Relaxed structures from a DFT study of interstitial O in amorphous In-Ga oxide (In:Ga = 1:2)

They can include metastable forms and reference structures, such as a clean host or a free molecule. Learned potentials proposed many of the starting structures, and made any amorphous part.

A periodic cell (Ga48In24O109), relaxed in r2SCAN:
181
Lattice="13.0655 0 0 0 13.0655 0 0 0 13.0655" pbc="T T T"
O 4.271 7.692 0.123
O 3.515 10.704 0.067
O 7.379 8.924 0.227
Ga 1.874 10 0.425
O 7.508 4.066 0.467
O 12.239 8.067 0.487
Ga 7.561 2.234 0.629
O 4.347 2.897 0.848
O 1.196 0.672 0.923
O 9.371 1.968 0.917
O 11.696 5.247 1.03
O 2.837 5.685 1.101
Ga 0.612 5.137 1.208
O 6.605 6.538 1.286
O 11.34 11.017 1.317
Ga 12.81 12.335 1.348
O 7.881 12.123 1.386
O 1.89 8.527 1.511
In 3.133 12.92 1.48
O 11.82 2.486 1.784
O 1.453 3.617 1.817
Ga 3.275 3.991 1.786
Ga 3.327 7.37 1.809
O 1.515 11.314 1.843
Ga 7.51 5.117 1.977
Ga 7.287 8.44 2.028
Ga 9.541 11.301 2.031
O 5.64 9.381 2.059
O 6.67 1.699 2.212
Ga 12.834 8.006 2.26
Ga 10.427 1.497 2.413
O 4.978 12.253 2.429
O 8.947 9.641 2.462
O 0.601 6.393 2.593
Ga 6.718 12.931 2.637
In 0.628 1.963 2.714
O 9.183 5.13 2.747
Ga 10.902 5.663 2.691
O 11.095 7.497 2.938
O 10.056 12.807 2.942
O 12.732 0.022 3.04
O 2.61 0.954 3.227
Ga 4.884 10.54 3.211
O 4.211 6.919 3.276
Ga 5.806 2.855 3.429
O 4.105 3.655 3.442
O 6.825 4.367 3.538
O 7.933 7.533 3.471
O 0.108 9.332 3.483
Ga 1.61 10.412 3.477
Ga 9.622 8.383 3.801
O 11.828 4.74 3.974
O 3.289 10.063 4.018
O 10.09 2.078 4.165
O 7.598 12.651 4.197
In 0.541 5.798 4.597
O 12.777 2.082 4.688
In 8.259 5.636 4.672
O 5.476 1.66 4.836
O 1.646 4.085 4.778
O 5.606 10.879 4.835
Ga 13.054 0.162 4.862
O 10.261 9.742 4.949
In 9.544 0.238 4.953
Ga 11.153 3.383 5.027
Ga 3.927 7.026 5.029
O 0.93 11.385 4.958
In 3.438 0.825 5.094
Ga 3.422 4.066 5.13
In 12.175 10.29 5.103
O 9.667 7.081 5.27
O 2.096 7.157 5.272
Ga 7.156 11.474 5.596
O 9.519 4.264 5.739
O 11.661 12.435 5.872
O 1.425 0.626 5.989
O 4.386 5.389 5.957
O 4.891 8.229 6.012
O 7.548 9.62 6.068
O 7.019 6.356 6.202
O 12.561 6.546 6.221
In 4.237 10.187 6.234
O 3.231 2.626 6.329
O 8.962 11.875 6.315
Ga 6.454 1.621 6.419
In 0.929 2.759 6.408
O 8.363 1.548 6.502
O 3.739 12.335 6.499
Ga 6.644 8.109 6.579
O 12.015 3.585 6.728
Ga 10.733 6.817 6.664
O 6.788 3.577 6.789
O 12.96 9.456 6.824
In 9.38 9.889 6.931
O 6.548 12.702 6.92
Ga 8.635 3.352 7.015
In 1.408 7.968 7.023
In 1.723 11.784 7.022
Ga 5.899 5.175 7.116
O 2.505 9.818 7.405
O 1.389 4.734 7.519
Ga 12.736 5.367 7.838
O 10.397 8.275 7.78
Ga 11.671 12.382 7.834
O 5.357 1.508 7.911
Ga 4.965 12.623 8.039
O 10.887 5.659 8.071
In 8.478 13.028 8.06
O 10.541 0.675 8.246
Ga 3.807 2.422 8.155
O 5.051 10.693 8.162
O 10.874 10.741 8.238
O 0.301 1.936 8.324
O 3.02 7.268 8.347
Ga 11.96 9.11 8.323
O 6.845 8.3 8.402
O 0.331 12.191 8.466
In 11.453 2.609 8.583
O 4.088 4.191 8.633
Ga 2.674 5.459 8.636
O 0.126 7.226 8.597
O 2.973 0.867 8.668
O 9.47 3.297 8.671
O 6.327 5.674 8.844
O 8.247 11.125 8.941
Ga 1.392 1.108 9.491
In 3.207 9.091 9.51
O 7.734 1.141 9.607
O 12.316 4.372 9.615
Ga 7.475 7.083 9.63
In 6.522 10.082 9.593
Ga 10.765 5.615 9.945
O 5.328 12.689 9.912
O 9.018 6.189 10.043
O 12.696 9.39 9.978
Ga 8.786 2.518 10.212
O 2.467 10.957 10.174
In 5.592 4.405 10.297
O 1.85 5.454 10.266
In 9.762 10.646 10.315
Ga 0.319 7.668 10.399
O 1.88 2.789 10.486
O 8.185 8.911 10.526
In 0.395 11.296 10.517
Ga 6.204 1.09 10.6
O 11.42 11.961 10.561
O 4.87 9.428 10.748
O 4.953 2.426 10.785
O 7.525 3.639 10.882
O 0.955 0.219 11.001
Ga 0.575 4.224 10.983
O 11.832 6.833 10.992
O 1.945 8.106 11.148
O 10.238 1.864 11.154
In 4.044 11.75 11.304
O 6.817 6.585 11.411
Ga 10.649 0.117 11.698
O 10.438 4.688 11.726
O 9.11 12.145 11.811
O 2.192 2.527 11.906
O 4.516 5.258 11.87
In 8.426 5.265 11.926
O 12.761 2.888 11.994
In 2.675 6.311 12.033
O 10.295 9.511 12.009
O 6.165 11.285 12.021
Ga 8.758 8.442 12.217
Ga 3.98 2.139 12.329
O 6.948 1.034 12.385
Ga 0.522 1.315 12.414
O 0.733 5.458 12.479
O 3.892 0.328 12.642
O 0.335 10.563 12.6
Ga 11.289 6.529 12.749
Ga 7.51 12.305 12.657
Ga 5.619 6.435 12.808
In 5.366 9.556 12.944
O 11.935 0.336 13.017
In 10.968 3.087 12.983
O 9.462 6.903 12.951
Ga 11.743 9.783 13.049

A periodic cell (Ga48In24O109), relaxed in HSE06:
181
Lattice="13.0655 0 0 0 13.0655 0 0 0 13.0655" pbc="T T T"
O 4.287 7.704 0.127
O 3.514 10.681 0.056
O 7.378 8.913 0.222
Ga 1.871 10.002 0.419
O 7.529 4.062 0.463
O 12.23 8.082 0.493
Ga 7.563 2.233 0.637
O 4.326 2.908 0.841
O 1.187 0.669 0.92
O 9.368 1.975 0.935
O 11.697 5.269 1.03
O 2.86 5.688 1.1
Ga 0.594 5.129 1.223
O 6.607 6.531 1.28
O 11.336 11.026 1.304
Ga 12.805 12.338 1.346
O 7.882 12.133 1.395
O 1.887 8.526 1.498
In 3.126 12.922 1.496
O 11.817 2.476 1.768
Ga 3.27 3.997 1.793
Ga 3.329 7.375 1.799
O 1.523 11.318 1.836
O 1.45 3.631 1.854
Ga 7.515 5.117 1.968
Ga 7.298 8.456 2.029
Ga 9.543 11.309 2.03
O 5.666 9.408 2.065
O 6.66 1.702 2.214
Ga 12.849 8.011 2.256
Ga 10.428 1.5 2.418
O 4.973 12.255 2.447
O 8.957 9.65 2.459
O 0.602 6.395 2.6
Ga 6.711 12.934 2.64
In 0.622 1.956 2.697
O 9.183 5.157 2.744
Ga 10.905 5.674 2.691
O 11.107 7.503 2.935
O 10.053 12.811 2.948
O 12.739 0.018 3.036
O 2.612 0.951 3.232
Ga 4.891 10.543 3.225
O 4.189 6.963 3.287
Ga 5.808 2.865 3.434
O 4.111 3.672 3.446
O 6.842 4.365 3.528
O 7.947 7.548 3.466
O 0.119 9.344 3.471
Ga 1.617 10.426 3.473
Ga 9.637 8.384 3.789
O 11.829 4.745 3.967
O 3.291 10.082 4.018
O 10.109 2.065 4.174
O 7.588 12.648 4.201
In 0.542 5.807 4.601
O 12.8 2.083 4.668
In 8.27 5.651 4.662
O 5.471 1.672 4.839
O 1.649 4.113 4.81
In 9.524 0.237 4.946
Ga 13.055 0.166 4.857
O 10.29 9.742 4.931
O 5.611 10.861 4.855
Ga 11.15 3.391 5.016
Ga 3.924 7.037 5.04
O 0.934 11.387 4.959
In 3.433 0.832 5.097
Ga 3.424 4.075 5.133
In 12.2 10.283 5.099
O 9.68 7.08 5.265
O 2.098 7.152 5.307
Ga 7.152 11.478 5.609
O 9.508 4.262 5.725
O 11.668 12.428 5.861
O 1.426 0.627 5.982
O 4.397 5.393 5.957
O 4.891 8.238 6.023
O 7.558 9.627 6.098
O 7.026 6.366 6.188
O 12.559 6.521 6.22
O 3.226 2.63 6.316
In 4.239 10.194 6.253
O 8.964 11.879 6.314
Ga 6.454 1.624 6.418
In 0.922 2.761 6.398
O 8.361 1.548 6.497
O 3.739 12.35 6.505
Ga 6.645 8.114 6.579
O 12.005 3.563 6.708
Ga 10.743 6.811 6.661
O 6.793 3.577 6.79
O 12.96 9.428 6.81
In 9.414 9.889 6.885
O 6.559 12.718 6.92
Ga 8.637 3.348 7.005
In 1.429 7.985 7.043
In 1.729 11.799 7.017
Ga 5.92 5.182 7.101
O 2.512 9.835 7.417
O 1.381 4.713 7.544
Ga 12.745 5.382 7.848
O 10.411 8.281 7.754
Ga 11.666 12.373 7.813
O 5.346 1.511 7.898
Ga 4.982 12.631 8.04
Ga 3.801 2.429 8.136
O 10.899 5.66 8.076
O 5.086 10.715 8.143
In 8.483 13.029 8.062
O 10.543 0.665 8.244
O 10.859 10.738 8.225
O 0.287 1.924 8.306
Ga 11.957 9.128 8.312
O 3.008 7.273 8.381
O 6.838 8.271 8.405
O 0.317 12.145 8.439
In 11.45 2.607 8.545
O 0.144 7.21 8.589
O 2.954 0.901 8.671
O 9.474 3.276 8.659
O 4.062 4.182 8.657
Ga 2.658 5.457 8.654
O 6.322 5.652 8.84
O 8.228 11.158 8.977
Ga 1.388 1.154 9.499
O 7.725 1.146 9.6
O 12.305 4.351 9.616
Ga 7.472 7.054 9.624
In 3.191 9.077 9.562
In 6.528 10.054 9.557
O 5.298 12.711 9.922
Ga 10.767 5.596 9.952
O 9.024 6.181 10.036
O 12.72 9.377 9.954
Ga 8.782 2.515 10.207
O 2.464 10.94 10.211
In 5.582 4.391 10.291
O 1.829 5.45 10.278
In 9.734 10.646 10.324
Ga 0.321 7.653 10.388
O 1.871 2.797 10.528
O 8.188 8.92 10.516
In 0.39 11.295 10.501
Ga 6.205 1.089 10.607
O 11.406 11.928 10.57
O 4.883 9.449 10.734
O 4.963 2.427 10.819
O 7.523 3.648 10.862
O 0.907 0.228 10.968
Ga 0.551 4.223 10.995
O 11.851 6.8 11.001
O 10.207 1.84 11.173
O 1.942 8.075 11.152
In 4.053 11.743 11.317
O 6.84 6.595 11.413
Ga 10.644 0.097 11.695
O 10.42 4.659 11.723
O 4.527 5.296 11.84
O 9.107 12.13 11.834
O 2.179 2.475 11.899
In 8.427 5.257 11.915
O 12.753 2.879 12.005
In 2.671 6.288 12.038
O 10.294 9.5 11.999
O 6.143 11.303 12.062
Ga 8.749 8.437 12.202
Ga 3.97 2.12 12.341
O 6.96 1.036 12.388
Ga 0.508 1.299 12.409
O 0.754 5.428 12.499
O 0.334 10.554 12.588
O 3.874 0.314 12.664
Ga 7.507 12.308 12.669
Ga 5.629 6.453 12.799
Ga 11.289 6.551 12.758
O 9.464 6.898 12.922
O 11.932 0.322 13.008
In 10.953 3.058 12.966
In 5.372 9.566 12.955
Ga 11.737 9.792 13.039

A periodic cell (Ga48In24O109, charge -1, net moment 1 μB), relaxed in r2SCAN:
181
Lattice="13.0655 0 0 0 13.0655 0 0 0 13.0655" pbc="T T T"
Ga 11.746 9.773 0.026
O 3.532 10.637 0.023
O 4.323 7.664 0.128
O 7.401 8.907 0.255
O 7.534 4.118 0.549
O 12.232 8.065 0.544
Ga 1.885 10.05 0.483
Ga 7.594 2.274 0.589
O 3.89 2.61 0.667
O 1.275 0.777 0.917
O 9.388 1.975 0.912
O 11.758 5.264 1.028
Ga 0.676 5.21 1.147
O 2.857 5.676 1.051
O 11.353 11.031 1.329
In 3.359 0.454 1.394
O 6.66 6.567 1.384
O 7.875 12.13 1.402
Ga 12.845 12.357 1.409
O 1.883 8.518 1.492
Ga 3.253 3.966 1.695
O 11.786 2.533 1.817
O 1.428 3.671 1.79
Ga 3.316 7.372 1.781
O 1.378 11.315 1.814
Ga 9.546 11.307 2.032
Ga 7.594 5.164 2.078
Ga 7.331 8.486 2.087
O 5.685 9.454 2.07
O 6.666 1.749 2.166
Ga 12.882 8.042 2.305
O 8.987 9.625 2.445
O 4.985 12.404 2.382
Ga 10.413 1.523 2.458
O 0.621 6.406 2.587
In 0.611 2.045 2.712
Ga 10.998 5.646 2.729
Ga 6.761 12.987 2.66
O 9.267 5.155 2.835
O 10.043 12.826 2.918
O 12.757 0.131 3.039
O 11.151 7.482 3.006
Ga 4.865 10.666 3.129
O 2.628 1.114 3.245
O 4.251 3.682 3.242
O 4.195 6.912 3.241
Ga 5.942 2.876 3.494
O 7.989 7.541 3.534
O 0.106 9.387 3.508
Ga 1.574 10.523 3.481
O 6.942 4.383 3.646
Ga 9.674 8.364 3.838
O 3.278 10.14 3.922
O 11.865 4.741 4.066
O 10.129 2.061 4.229
O 7.622 12.658 4.214
O 1.719 4.112 4.635
In 0.595 5.815 4.605
O 12.834 2.164 4.717
O 5.553 1.626 4.808
In 8.373 5.647 4.807
O 5.598 10.903 4.777
Ga 13.023 0.236 4.897
Ga 3.508 4.136 4.899
O 10.235 9.786 4.91
In 9.616 0.171 5
Ga 3.938 7.042 5.002
O 0.945 11.476 4.973
In 3.469 0.809 5.068
Ga 11.222 3.345 5.111
In 12.141 10.432 5.072
O 2.11 7.211 5.237
O 9.735 7.127 5.42
Ga 7.11 11.49 5.613
O 11.553 12.462 5.632
O 9.584 4.199 5.849
O 4.462 5.402 5.806
O 4.906 8.258 5.957
O 1.392 0.677 6.079
O 3.381 2.698 6.068
O 7.506 9.62 6.123
In 4.147 10.181 6.105
O 7.016 6.327 6.27
O 12.641 6.504 6.279
In 1.114 2.814 6.397
O 8.866 11.84 6.353
O 3.702 12.292 6.384
O 8.293 1.509 6.523
Ga 6.38 1.571 6.488
Ga 6.624 8.091 6.61
O 12.827 9.311 6.679
Ga 10.886 6.95 6.798
O 6.749 3.514 6.901
O 12.171 3.464 6.878
In 9.395 9.867 6.874
In 1.343 7.934 7.008
O 6.436 12.675 6.977
Ga 8.614 3.28 7.074
In 1.677 11.83 7.111
Ga 5.855 5.144 7.193
O 2.429 9.791 7.311
O 1.522 4.798 7.363
O 5.045 1.423 7.843
Ga 3.793 2.708 7.933
Ga 12.851 5.278 7.889
O 10.528 8.419 7.861
Ga 4.782 12.537 8.063
In 8.4 13 8.082
O 11.021 5.685 8.154
O 3.172 7.275 8.232
O 4.909 10.584 8.154
O 10.35 0.727 8.288
Ga 12 9.631 8.269
O 2.092 2.347 8.388
O 4.326 4.415 8.392
O 6.825 8.295 8.439
O 10.619 10.905 8.378
O 0.075 11.49 8.388
Ga 2.72 5.525 8.574
In 11.469 2.579 8.704
O 9.489 3.349 8.729
O 0.474 6.929 8.686
Ga 11.678 12.616 8.684
O 2.738 12.808 8.818
O 6.51 5.66 8.898
O 12.855 1.084 8.974
O 8.081 11.264 9.166
In 3.359 9.079 9.313
O 7.614 1.252 9.541
Ga 1.556 1.087 9.622
O 12.533 4.258 9.636
In 6.476 10.082 9.585
Ga 7.547 7.105 9.662
O 12.7 9.335 9.936
O 5.324 12.66 9.904
Ga 10.837 5.614 9.994
O 9.101 6.239 10.11
O 2.534 10.87 10.116
Ga 8.771 2.501 10.217
In 5.683 4.448 10.327
O 2.272 5.043 10.277
In 9.673 10.617 10.349
Ga 0.331 7.665 10.354
O 11.444 12.041 10.54
Ga 6.144 1.084 10.613
O 8.192 8.9 10.553
In 0.483 11.175 10.565
O 4.929 2.484 10.658
O 4.881 9.415 10.754
O 7.564 3.622 10.999
Ga 0.812 4.036 11.018
O 11.889 6.82 11.031
O 2.026 8.002 11.002
O 1.138 0.002 11.104
O 10.221 1.851 11.187
O 2.01 2.4 11.157
In 4.068 11.695 11.31
O 6.879 6.601 11.473
O 10.492 4.672 11.719
Ga 10.644 0.131 11.773
In 2.789 6.283 11.947
O 9.153 12.122 11.896
Ga 3.654 2.171 11.962
O 12.817 2.83 12.045
O 4.641 5.186 11.985
In 8.483 5.266 11.96
O 10.311 9.506 12.023
O 6.168 11.287 12.063
Ga 8.772 8.419 12.243
O 3.872 0.382 12.418
O 6.968 1.045 12.365
Ga 0.556 1.218 12.357
O 0.855 5.404 12.39
O 0.352 10.425 12.548
Ga 7.51 12.316 12.676
Ga 11.32 6.559 12.779
Ga 5.708 6.426 12.892
O 11.994 0.29 13.026
In 11.019 3.095 12.996
O 9.498 6.895 12.997
In 5.391 9.535 12.958

A periodic cell (Ga48In24O109, charge -1, net moment 1 μB), relaxed in HSE06:
181
Lattice="13.0655 0 0 0 13.0655 0 0 0 13.0655" pbc="T T T"
Ga 11.738 9.774 0.009
O 3.521 10.618 0.004
O 4.338 7.678 0.132
O 7.394 8.899 0.251
O 7.559 4.113 0.541
Ga 1.876 10.042 0.471
Ga 7.602 2.272 0.598
O 12.22 8.075 0.55
O 3.865 2.619 0.661
O 1.288 0.787 0.918
O 9.391 1.982 0.927
O 11.758 5.282 1.035
O 2.876 5.678 1.047
Ga 0.662 5.204 1.163
O 11.338 11.027 1.312
In 3.37 0.483 1.402
O 6.661 6.56 1.376
O 7.877 12.142 1.403
Ga 12.826 12.339 1.413
O 1.886 8.518 1.487
Ga 3.25 3.973 1.702
O 11.789 2.524 1.798
O 1.429 3.69 1.837
Ga 3.322 7.376 1.771
O 1.346 11.297 1.799
Ga 9.54 11.311 2.026
Ga 7.598 5.164 2.065
Ga 7.333 8.501 2.088
O 5.7 9.482 2.072
O 6.664 1.752 2.168
Ga 12.878 8.044 2.304
O 4.988 12.412 2.391
Ga 10.42 1.523 2.459
O 8.982 9.636 2.453
O 0.618 6.412 2.595
In 0.61 2.032 2.69
Ga 10.996 5.654 2.735
Ga 6.763 12.99 2.661
O 9.263 5.176 2.835
O 10.041 12.827 2.911
O 12.761 0.131 3.027
O 11.149 7.487 3.002
Ga 4.869 10.677 3.141
O 4.25 3.691 3.247
O 4.174 6.943 3.25
O 2.637 1.105 3.251
Ga 5.941 2.88 3.495
O 7.989 7.552 3.53
O 0.111 9.385 3.509
Ga 1.573 10.525 3.471
O 6.952 4.377 3.629
Ga 9.673 8.362 3.835
O 3.277 10.169 3.92
O 11.865 4.748 4.066
O 10.151 2.043 4.234
O 7.624 12.652 4.213
In 0.595 5.827 4.609
O 12.854 2.164 4.695
O 1.722 4.141 4.673
O 5.549 1.638 4.812
In 8.373 5.644 4.8
O 5.597 10.899 4.792
Ga 13.02 0.236 4.885
Ga 3.51 4.14 4.905
O 10.258 9.768 4.913
In 9.618 0.158 4.989
Ga 3.937 7.049 5.011
O 0.941 11.475 4.963
In 3.46 0.808 5.077
Ga 11.23 3.344 5.1
In 12.155 10.421 5.073
O 2.112 7.206 5.268
O 9.739 7.107 5.408
Ga 7.112 11.492 5.616
O 11.55 12.448 5.593
O 9.576 4.187 5.834
O 4.465 5.404 5.807
O 4.909 8.265 5.963
O 1.38 0.669 6.076
O 3.374 2.694 6.059
O 7.518 9.624 6.136
In 4.154 10.187 6.122
O 7.016 6.324 6.258
O 12.644 6.505 6.277
In 1.114 2.814 6.387
O 8.869 11.842 6.353
O 3.696 12.303 6.395
O 8.289 1.507 6.526
Ga 6.381 1.578 6.486
Ga 6.633 8.089 6.596
O 12.849 9.333 6.692
Ga 10.888 6.94 6.787
O 12.172 3.446 6.858
O 6.755 3.516 6.904
In 9.412 9.873 6.855
In 1.354 7.951 7.02
O 6.447 12.686 6.973
Ga 8.617 3.273 7.066
In 1.664 11.818 7.096
Ga 5.861 5.143 7.191
O 2.442 9.801 7.315
O 1.515 4.787 7.39
O 5.039 1.426 7.83
O 10.539 8.424 7.824
Ga 3.783 2.707 7.922
Ga 12.858 5.295 7.894
O 4.935 10.602 8.141
Ga 4.812 12.538 8.056
In 8.403 12.999 8.082
O 11.033 5.687 8.154
O 10.347 0.715 8.292
O 3.156 7.289 8.269
Ga 11.994 9.63 8.271
O 2.089 2.316 8.364
O 4.316 4.409 8.393
O 6.849 8.273 8.425
O 10.606 10.889 8.396
O 0.069 11.509 8.389
Ga 2.716 5.528 8.585
In 11.467 2.583 8.669
O 9.493 3.326 8.72
O 0.472 6.942 8.679
Ga 11.671 12.616 8.715
O 2.707 12.815 8.811
O 6.495 5.656 8.9
O 12.827 1.1 9.001
O 8.058 11.29 9.199
In 3.338 9.078 9.362
O 7.614 1.247 9.543
In 6.484 10.049 9.543
Ga 1.526 1.106 9.63
O 12.518 4.254 9.637
Ga 7.558 7.087 9.656
O 12.722 9.333 9.922
O 5.289 12.691 9.91
Ga 10.851 5.602 9.998
O 9.112 6.22 10.096
O 2.544 10.879 10.117
Ga 8.772 2.494 10.214
In 5.686 4.441 10.325
O 2.251 5.044 10.282
Ga 0.334 7.662 10.351
In 9.652 10.623 10.355
O 8.197 8.898 10.538
O 11.436 12.03 10.549
Ga 6.146 1.089 10.616
In 0.505 11.168 10.555
O 4.938 2.491 10.685
O 4.904 9.425 10.738
O 7.57 3.632 10.975
Ga 0.799 4.029 11.023
O 11.905 6.802 11.04
O 2.024 7.973 11.015
O 1.121 0.003 11.097
O 2.007 2.399 11.143
O 10.194 1.833 11.215
In 4.069 11.694 11.315
O 6.911 6.61 11.475
O 10.49 4.657 11.726
Ga 10.64 0.117 11.78
In 8.492 5.258 11.946
O 9.15 12.113 11.911
Ga 3.642 2.158 11.959
O 12.816 2.811 12.045
O 4.655 5.228 11.954
In 2.784 6.26 11.952
O 10.3 9.503 12.012
O 6.143 11.31 12.1
Ga 8.759 8.414 12.23
O 3.857 0.378 12.432
O 6.978 1.052 12.366
Ga 0.547 1.199 12.366
O 0.869 5.371 12.411
O 0.347 10.405 12.527
Ga 7.505 12.322 12.679
Ga 11.319 6.568 12.784
Ga 5.721 6.453 12.877
O 11.998 0.27 13.028
In 11.015 3.075 12.983
O 9.499 6.893 12.969
In 5.39 9.551 12.966

A periodic cell (Ga48In24O109, charge -2), relaxed in r2SCAN:
181
Lattice="13.0655 0 0 0 13.0655 0 0 0 13.0655" pbc="T T T"
Ga 11.748 9.771 0.049
O 4.312 7.708 0.132
O 7.32 8.823 0.231
Ga 1.921 10.091 0.443
O 12.232 8.056 0.547
Ga 7.626 2.238 0.6
O 7.58 4.08 0.552
O 3.915 2.674 0.7
O 1.335 0.8 0.896
O 9.423 1.933 0.904
O 11.759 5.268 1.051
O 2.841 5.715 1.084
Ga 0.67 5.221 1.175
O 11.353 11.036 1.346
In 3.4 0.477 1.392
O 6.613 6.527 1.39
O 7.872 12.115 1.367
Ga 12.863 12.339 1.395
O 1.92 8.582 1.487
Ga 3.258 4.014 1.732
O 11.814 2.513 1.791
O 1.437 3.693 1.826
Ga 3.341 7.427 1.778
O 1.402 11.334 1.808
O 5.639 9.5 2.006
Ga 9.541 11.303 2.027
Ga 7.584 5.146 2.062
Ga 7.254 8.474 2.066
O 6.677 1.738 2.171
Ga 12.845 8.057 2.32
O 8.96 9.627 2.422
O 4.988 12.408 2.377
Ga 10.451 1.503 2.456
O 0.615 6.439 2.6
Ga 6.771 12.967 2.638
In 0.637 2.033 2.698
Ga 10.983 5.66 2.744
O 9.253 5.17 2.833
O 10.029 12.821 2.919
O 12.756 0.136 3.018
O 11.121 7.499 3.007
Ga 4.845 10.666 3.134
O 2.646 1.12 3.246
O 4.259 3.695 3.268
O 4.205 6.962 3.25
Ga 5.943 2.863 3.5
O 7.947 7.559 3.516
O 0.088 9.409 3.504
Ga 1.569 10.532 3.478
O 6.946 4.367 3.639
Ga 9.629 8.39 3.833
O 3.267 10.143 3.931
O 11.87 4.739 4.058
O 10.148 2.058 4.219
O 7.618 12.657 4.203
O 1.729 4.13 4.637
In 0.599 5.83 4.615
O 12.858 2.159 4.701
O 5.552 1.633 4.826
In 8.348 5.649 4.796
O 5.581 10.916 4.778
Ga 13.046 0.225 4.897
Ga 3.515 4.146 4.921
O 10.226 9.788 4.927
In 9.613 0.173 5.001
Ga 3.938 7.069 5.012
O 0.936 11.492 4.969
In 3.467 0.811 5.077
Ga 11.231 3.342 5.108
In 12.136 10.44 5.097
O 2.108 7.228 5.244
O 9.708 7.124 5.393
Ga 7.091 11.511 5.616
O 11.552 12.481 5.628
O 9.585 4.203 5.833
O 4.461 5.422 5.81
O 4.907 8.265 5.997
O 1.396 0.687 6.109
O 3.378 2.701 6.081
O 7.5 9.629 6.053
In 4.172 10.196 6.161
O 7.008 6.34 6.259
O 12.606 6.503 6.262
In 1.115 2.836 6.394
O 8.855 11.852 6.354
O 3.722 12.299 6.374
O 8.297 1.514 6.533
Ga 6.379 1.579 6.509
Ga 6.64 8.11 6.624
O 12.812 9.285 6.683
Ga 10.852 6.939 6.775
O 12.16 3.438 6.875
O 6.763 3.535 6.903
In 9.346 9.874 6.903
In 1.366 7.957 7.024
O 6.423 12.692 6.995
Ga 8.626 3.289 7.07
Ga 5.854 5.162 7.197
In 1.746 11.867 7.198
O 1.499 4.859 7.322
O 2.44 9.803 7.312
O 10.48 8.397 7.846
O 5.061 1.462 7.872
Ga 12.834 5.307 7.877
Ga 3.774 2.711 7.954
O 11 5.677 8.139
Ga 4.723 12.587 8.118
In 8.394 12.994 8.094
O 3.145 7.251 8.242
O 4.9 10.625 8.227
O 10.369 0.708 8.29
Ga 11.967 9.562 8.265
O 2.043 2.494 8.416
O 4.329 4.424 8.388
O 6.944 8.373 8.419
O 10.637 10.885 8.369
O 0.095 11.477 8.383
Ga 2.712 5.494 8.569
In 11.486 2.554 8.718
O 9.495 3.317 8.727
O 0.418 6.97 8.672
Ga 11.694 12.587 8.665
O 2.834 12.894 8.831
O 6.492 5.721 8.885
O 12.877 1.059 9.044
O 8.114 11.217 9.124
In 3.394 8.979 9.406
Ga 1.623 1.088 9.541
O 7.601 1.204 9.582
O 12.514 4.264 9.625
Ga 7.57 7.153 9.665
In 6.451 10.149 9.704
Ga 10.83 5.593 9.986
O 12.59 9.296 9.966
O 5.256 12.668 9.983
O 9.092 6.195 10.098
Ga 8.764 2.471 10.211
In 5.72 4.504 10.341
O 2.249 5.012 10.269
O 2.408 10.543 10.27
Ga 0.301 7.65 10.365
In 9.686 10.588 10.35
In 0.447 11.117 10.549
O 11.479 12.026 10.524
O 8.246 8.863 10.571
Ga 6.117 1.071 10.667
O 4.963 2.534 10.677
O 5.011 9.049 10.726
O 7.579 3.608 10.99
Ga 0.803 4.004 11.002
O 11.874 6.787 11.043
O 1.973 7.905 11.055
In 3.543 12.015 11.095
O 1.327 12.987 11.096
O 10.237 1.84 11.167
O 2.036 2.378 11.178
O 6.873 6.526 11.447
O 10.505 4.659 11.741
Ga 10.697 0.129 11.751
O 6.387 11.146 11.848
O 9.214 12.13 11.876
Ga 3.694 2.276 11.991
O 12.811 2.754 11.97
O 4.63 5.199 12.001
In 8.492 5.246 11.961
In 2.768 6.234 11.97
O 10.29 9.526 12.078
Ga 0.65 1.191 12.309
Ga 8.764 8.427 12.285
O 3.966 0.48 12.424
O 6.987 1.009 12.386
O 0.85 5.324 12.412
O 0.332 10.452 12.575
Ga 7.551 12.268 12.62
Ga 11.308 6.54 12.788
In 5.323 9.621 12.825
Ga 5.699 6.498 12.865
O 12.082 0.254 12.975
In 11.046 3.065 12.976
O 9.49 6.884 13.007
O 3.51 10.782 12.951
